Relaxed structures from a DFT study of GaN (P63mc); wurtzite structure, in shear on (10-10) along [0001]

They can include metastable forms, forms that only their symmetry keeps from distorting, and reference structures, such as a clean host or a free molecule. Many lattices were held, and may come from another functional.

The crystal (GaN), relaxed in r2SCAN with its shear strain held at 1.4% and its other strains free:
{"group": "Cm", "cell": {"a": 5.52, "b": 3.188, "c": 5.192, "beta": 90.8}, "sites": [["Ga", "2a", 0.1672, 0.5, 0.5002], ["Ga", "2a", 0.3339, 0, 0.0002], ["N", "2a", 0.1661, 0.5, 0.8768], ["N", "2a", 0.3327, 0, 0.3768]]}

The crystal (GaN), relaxed in r2SCAN with its shear strain held at 3.5% and its other strains free:
{"group": "Cm", "cell": {"a": 5.521, "b": 3.188, "c": 5.193, "beta": 92.01}, "sites": [["Ga", "2a", 0.1653, 0.5, 0.9998], ["Ga", "2a", 0.332, 0, 0.4998], ["N", "2a", 0.1683, 0.5, 0.6232], ["N", "2a", 0.3344, 0, 0.1232]]}

The crystal (GaN), relaxed in r2SCAN with its shear strain held at 7% and its other strains free:
{"group": "Cm", "cell": {"a": 5.521, "b": 3.19, "c": 5.194, "beta": 94.01}, "sites": [["Ga", "2a", 0.1638, 0.5, 0.9996], ["Ga", "2a", 0.3308, 0, 0.4997], ["N", "2a", 0.1702, 0.5, 0.6234], ["N", "2a", 0.3352, 0, 0.1233]]}

The crystal (GaN), relaxed in r2SCAN with its shear strain held at 10.5% and its other strains free:
{"group": "Cm", "cell": {"a": 5.523, "b": 3.193, "c": 5.196, "beta": 96.02}, "sites": [["Ga", "2a", 0.1702, 0.5, 0.5004], ["Ga", "2a", 0.3378, 0, 0.0005], ["N", "2a", 0.1647, 0.5, 0.8766], ["N", "2a", 0.3273, 0, 0.3764]]}

The crystal (GaN), relaxed in r2SCAN with its shear strain held at 14% and its other strains free:
{"group": "Cm", "cell": {"a": 5.528, "b": 3.198, "c": 5.2, "beta": 98.04}, "sites": [["Ga", "2a", 0.1607, 0.5, 0.9992], ["Ga", "2a", 0.3288, 0, 0.4994], ["N", "2a", 0.1754, 0.5, 0.6239], ["N", "2a", 0.3351, 0, 0.1236]]}

The crystal (GaN), relaxed in r2SCAN with its shear strain held at 17.5% and its other strains free:
{"group": "Cm", "cell": {"a": 5.532, "b": 3.203, "c": 5.205, "beta": 100.06}, "sites": [["Ga", "2a", 0.159, 0.5, 0.9987], ["Ga", "2a", 0.3279, 0, 0.4991], ["N", "2a", 0.1788, 0.5, 0.6246], ["N", "2a", 0.3343, 0, 0.1236]]}

The crystal (GaN), relaxed in r2SCAN with its shear strain held at 21% and its other strains free:
{"group": "Cm", "cell": {"a": 5.539, "b": 3.209, "c": 5.212, "beta": 102.08}, "sites": [["Ga", "2a", 0.1571, 0.5, 0.9982], ["Ga", "2a", 0.3272, 0, 0.4987], ["N", "2a", 0.1828, 0.5, 0.6255], ["N", "2a", 0.3329, 0, 0.1236]]}

The crystal (GaN), relaxed in r2SCAN with its shear strain held at 24.5% and its other strains free:
{"group": "Cm", "cell": {"a": 5.549, "b": 3.216, "c": 5.221, "beta": 104.11}, "sites": [["Ga", "2a", 0.1551, 0.5, 0.9973], ["Ga", "2a", 0.3266, 0, 0.4982], ["N", "2a", 0.1873, 0.5, 0.6266], ["N", "2a", 0.331, 0, 0.1239]]}

The crystal (GaN), relaxed in r2SCAN with its shear strain held at 28% and its other strains free:
{"group": "Cm", "cell": {"a": 5.564, "b": 3.221, "c": 5.235, "beta": 106.13}, "sites": [["Ga", "2a", 0.1521, 0.5, 0.9961], ["Ga", "2a", 0.327, 0, 0.4975], ["N", "2a", 0.1933, 0.5, 0.6283], ["N", "2a", 0.3277, 0, 0.1241]]}

The crystal (GaN), relaxed in r2SCAN with its shear strain held at 31.5% and its other strains free:
{"group": "Cm", "cell": {"a": 5.586, "b": 3.222, "c": 5.256, "beta": 108.14}, "sites": [["Ga", "2a", 0.1727, 0.5, 0.5035], ["Ga", "2a", 0.3512, 0, 0.0054], ["N", "2a", 0.1759, 0.5, 0.8757], ["N", "2a", 0.3003, 0, 0.3694]]}

The crystal (GaN), relaxed in r2SCAN with its shear strain held at 35% and its other strains free:
{"group": "Cm", "cell": {"a": 5.615, "b": 3.217, "c": 5.291, "beta": 110.13}, "sites": [["Ga", "2a", 0.1719, 0.5, 0.5049], ["Ga", "2a", 0.3551, 0, 0.0074], ["N", "2a", 0.1802, 0.5, 0.8749], ["N", "2a", 0.2928, 0, 0.3668]]}

The crystal (GaN), relaxed in r2SCAN with its shear strain held at 38.5% and its other strains free:
{"group": "Cm", "cell": {"a": 5.653, "b": 3.208, "c": 5.334, "beta": 112.09}, "sites": [["Ga", "2a", 0.1403, 0.5, 0.9899], ["Ga", "2a", 0.3292, 0, 0.4936], ["N", "2a", 0.2156, 0.5, 0.6363], ["N", "2a", 0.3149, 0, 0.1262]]}

The crystal (GaN), relaxed in r2SCAN with its shear strain held at 37.62% and its other strains free:
{"group": "Cm", "cell": {"a": 5.642, "b": 3.21, "c": 5.323, "beta": 111.6}, "sites": [["Ga", "2a", 0.1409, 0.5, 0.9906], ["Ga", "2a", 0.3294, 0, 0.494], ["N", "2a", 0.214, 0.5, 0.6354], ["N", "2a", 0.3157, 0, 0.126]]}

The crystal (GaN), relaxed in r2SCAN with its shear strain held at 36.75% and its other strains free:
{"group": "Cm", "cell": {"a": 5.621, "b": 3.21, "c": 5.315, "beta": 111.16}, "sites": [["Ga", "2a", 0.1392, 0.5, 0.9917], ["Ga", "2a", 0.3305, 0, 0.4943], ["N", "2a", 0.2136, 0.5, 0.6351], ["N", "2a", 0.3167, 0, 0.1249]]}

The crystal (GaN), relaxed in PBEsol with its shear strain held at 1.4% and its other strains free:
{"group": "Cm", "cell": {"a": 5.517, "b": 3.186, "c": 5.19, "beta": 90.8}, "sites": [["Ga", "2a", 0.1661, 0.5, 0.9998], ["Ga", "2a", 0.3328, 0, 0.4998], ["N", "2a", 0.1673, 0.5, 0.6232], ["N", "2a", 0.3338, 0, 0.1232]]}

The crystal (GaN), relaxed in PBEsol with its shear strain held at 3.5% and its other strains free:
{"group": "Cm", "cell": {"a": 5.518, "b": 3.186, "c": 5.191, "beta": 92.01}, "sites": [["Ga", "2a", 0.1653, 0.5, 0.9998], ["Ga", "2a", 0.332, 0, 0.4998], ["N", "2a", 0.1682, 0.5, 0.6232], ["N", "2a", 0.3345, 0, 0.1232]]}

The crystal (GaN), relaxed in PBEsol with its shear strain held at 7% and its other strains free:
{"group": "Cm", "cell": {"a": 5.519, "b": 3.189, "c": 5.192, "beta": 94.01}, "sites": [["Ga", "2a", 0.1638, 0.5, 0.9996], ["Ga", "2a", 0.3307, 0, 0.4997], ["N", "2a", 0.1702, 0.5, 0.6234], ["N", "2a", 0.3352, 0, 0.1233]]}

The crystal (GaN), relaxed in PBEsol with its shear strain held at 10.5% and its other strains free:
{"group": "Cm", "cell": {"a": 5.52, "b": 3.192, "c": 5.193, "beta": 96.02}, "sites": [["Ga", "2a", 0.1622, 0.5, 0.9995], ["Ga", "2a", 0.3296, 0, 0.4996], ["N", "2a", 0.1726, 0.5, 0.6236], ["N", "2a", 0.3356, 0, 0.1234]]}

The crystal (GaN), relaxed in PBEsol with its shear strain held at 14% and its other strains free:
{"group": "Cm", "cell": {"a": 5.523, "b": 3.197, "c": 5.197, "beta": 98.04}, "sites": [["Ga", "2a", 0.1713, 0.5, 0.5007], ["Ga", "2a", 0.3396, 0, 0.0008], ["N", "2a", 0.1647, 0.5, 0.8765], ["N", "2a", 0.3244, 0, 0.376]]}

The crystal (GaN), relaxed in PBEsol with its shear strain held at 17.5% and its other strains free:
{"group": "Cm", "cell": {"a": 5.526, "b": 3.203, "c": 5.2, "beta": 100.06}, "sites": [["Ga", "2a", 0.1587, 0.5, 0.9987], ["Ga", "2a", 0.3277, 0, 0.4993], ["N", "2a", 0.179, 0.5, 0.6245], ["N", "2a", 0.3346, 0, 0.1235]]}

The crystal (GaN), relaxed in PBEsol with its shear strain held at 21% and its other strains free:
{"group": "Cm", "cell": {"a": 5.532, "b": 3.208, "c": 5.208, "beta": 102.09}, "sites": [["Ga", "2a", 0.1563, 0.5, 0.9979], ["Ga", "2a", 0.3272, 0, 0.499], ["N", "2a", 0.1835, 0.5, 0.6255], ["N", "2a", 0.333, 0, 0.1237]]}

The crystal (GaN), relaxed in PBEsol with its shear strain held at 24.5% and its other strains free:
{"group": "Cm", "cell": {"a": 5.542, "b": 3.214, "c": 5.218, "beta": 104.12}, "sites": [["Ga", "2a", 0.1729, 0.5, 0.5018], ["Ga", "2a", 0.3464, 0, 0.0028], ["N", "2a", 0.1693, 0.5, 0.8764], ["N", "2a", 0.3114, 0, 0.3731]]}

The crystal (GaN), relaxed in PBEsol with its shear strain held at 28% and its other strains free:
{"group": "Cm", "cell": {"a": 5.553, "b": 3.22, "c": 5.23, "beta": 106.15}, "sites": [["Ga", "2a", 0.1504, 0.5, 0.9963], ["Ga", "2a", 0.3272, 0, 0.4975], ["N", "2a", 0.1946, 0.5, 0.6287], ["N", "2a", 0.3278, 0, 0.1236]]}

The crystal (GaN), relaxed in PBEsol with its shear strain held at 31.5% and its other strains free:
{"group": "Cm", "cell": {"a": 5.572, "b": 3.222, "c": 5.252, "beta": 108.18}, "sites": [["Ga", "2a", 0.1723, 0.5, 0.5034], ["Ga", "2a", 0.3534, 0, 0.0053], ["N", "2a", 0.1757, 0.5, 0.8762], ["N", "2a", 0.2986, 0, 0.3691]]}

The crystal (GaN), relaxed in PBEsol with its shear strain held at 35.88% and its other strains free:
{"group": "Cm", "cell": {"a": 5.59, "b": 3.209, "c": 5.305, "beta": 110.74}, "sites": [["Ga", "2a", 0.1684, 0.5, 0.5058], ["Ga", "2a", 0.3645, 0, 0.0076], ["N", "2a", 0.1821, 0.5, 0.8763], ["N", "2a", 0.2849, 0, 0.3643]]}

The crystal (GaN), relaxed in PBEsol with its shear strain held at 35% and its other strains free:
{"group": "Cm", "cell": {"a": 5.588, "b": 3.213, "c": 5.29, "beta": 110.22}, "sites": [["Ga", "2a", 0.1699, 0.5, 0.5052], ["Ga", "2a", 0.3612, 0, 0.0072], ["N", "2a", 0.1804, 0.5, 0.8761], ["N", "2a", 0.2886, 0, 0.3655]]}

The crystal (GaN), relaxed in RPBE with its shear strain held at 1.4% and its other strains free:
{"group": "Cm", "cell": {"a": 5.621, "b": 3.246, "c": 5.286, "beta": 90.8}, "sites": [["Ga", "2a", 0.1662, 0.5, 0.9999], ["Ga", "2a", 0.3328, 0, 0.4999], ["N", "2a", 0.1672, 0.5, 0.6231], ["N", "2a", 0.3338, 0, 0.1231]]}

The crystal (GaN), relaxed in RPBE with its shear strain held at 3.5% and its other strains free:
{"group": "Cm", "cell": {"a": 5.622, "b": 3.246, "c": 5.286, "beta": 92.01}, "sites": [["Ga", "2a", 0.1655, 0.5, 0.9999], ["Ga", "2a", 0.3322, 0, 0.4999], ["N", "2a", 0.1681, 0.5, 0.6231], ["N", "2a", 0.3343, 0, 0.1231]]}

The crystal (GaN), relaxed in RPBE with its shear strain held at 7% and its other strains free:
{"group": "Cm", "cell": {"a": 5.624, "b": 3.248, "c": 5.288, "beta": 94.01}, "sites": [["Ga", "2a", 0.1642, 0.5, 0.9998], ["Ga", "2a", 0.331, 0, 0.4998], ["N", "2a", 0.1698, 0.5, 0.6232], ["N", "2a", 0.3349, 0, 0.1232]]}

The crystal (GaN), relaxed in RPBE with its shear strain held at 10.5% and its other strains free:
{"group": "Cm", "cell": {"a": 5.627, "b": 3.251, "c": 5.29, "beta": 96.02}, "sites": [["Ga", "2a", 0.1629, 0.5, 0.9996], ["Ga", "2a", 0.3299, 0, 0.4997], ["N", "2a", 0.172, 0.5, 0.6234], ["N", "2a", 0.3351, 0, 0.1233]]}

The crystal (GaN), relaxed in RPBE with its shear strain held at 14% and its other strains free:
{"group": "Cm", "cell": {"a": 5.633, "b": 3.255, "c": 5.293, "beta": 98.03}, "sites": [["Ga", "2a", 0.1616, 0.5, 0.9993], ["Ga", "2a", 0.3289, 0, 0.4995], ["N", "2a", 0.1746, 0.5, 0.6237], ["N", "2a", 0.3349, 0, 0.1234]]}

The crystal (GaN), relaxed in RPBE with its shear strain held at 17.5% and its other strains free:
{"group": "Cm", "cell": {"a": 5.641, "b": 3.261, "c": 5.3, "beta": 100.04}, "sites": [["Ga", "2a", 0.1601, 0.5, 0.9989], ["Ga", "2a", 0.3281, 0, 0.4993], ["N", "2a", 0.1778, 0.5, 0.6243], ["N", "2a", 0.334, 0, 0.1236]]}

The crystal (GaN), relaxed in RPBE with its shear strain held at 21% and its other strains free:
{"group": "Cm", "cell": {"a": 5.653, "b": 3.267, "c": 5.308, "beta": 102.05}, "sites": [["Ga", "2a", 0.1585, 0.5, 0.9982], ["Ga", "2a", 0.3275, 0, 0.499], ["N", "2a", 0.1817, 0.5, 0.6251], ["N", "2a", 0.3323, 0, 0.1237]]}

The crystal (GaN), relaxed in RPBE with its shear strain held at 24.5% and its other strains free:
{"group": "Cm", "cell": {"a": 5.667, "b": 3.273, "c": 5.318, "beta": 104.06}, "sites": [["Ga", "2a", 0.1569, 0.5, 0.9974], ["Ga", "2a", 0.3269, 0, 0.4986], ["N", "2a", 0.1859, 0.5, 0.626], ["N", "2a", 0.3303, 0, 0.124]]}

The crystal (GaN), relaxed in RPBE with its shear strain held at 28% and its other strains free:
{"group": "Cm", "cell": {"a": 5.691, "b": 3.277, "c": 5.334, "beta": 106.06}, "sites": [["Ga", "2a", 0.1733, 0.5, 0.502], ["Ga", "2a", 0.3448, 0, 0.0038], ["N", "2a", 0.1728, 0.5, 0.8755], ["N", "2a", 0.3091, 0, 0.3727]]}

The crystal (GaN), relaxed in RPBE with its shear strain held at 32.37% and its other strains free:
{"group": "Cm", "cell": {"a": 5.754, "b": 3.28, "c": 5.372, "beta": 108.43}, "sites": [["Ga", "2a", 0.1755, 0.5, 0.5028], ["Ga", "2a", 0.3419, 0, 0.0071], ["N", "2a", 0.178, 0.5, 0.8726], ["N", "2a", 0.3046, 0, 0.3715]]}

The crystal (GaN), relaxed in RPBE with its shear strain held at 31.5% and its other strains free:
{"group": "Cm", "cell": {"a": 5.735, "b": 3.279, "c": 5.362, "beta": 107.98}, "sites": [["Ga", "2a", 0.1746, 0.5, 0.5027], ["Ga", "2a", 0.3439, 0, 0.0062], ["N", "2a", 0.1768, 0.5, 0.8737], ["N", "2a", 0.3048, 0, 0.3715]]}
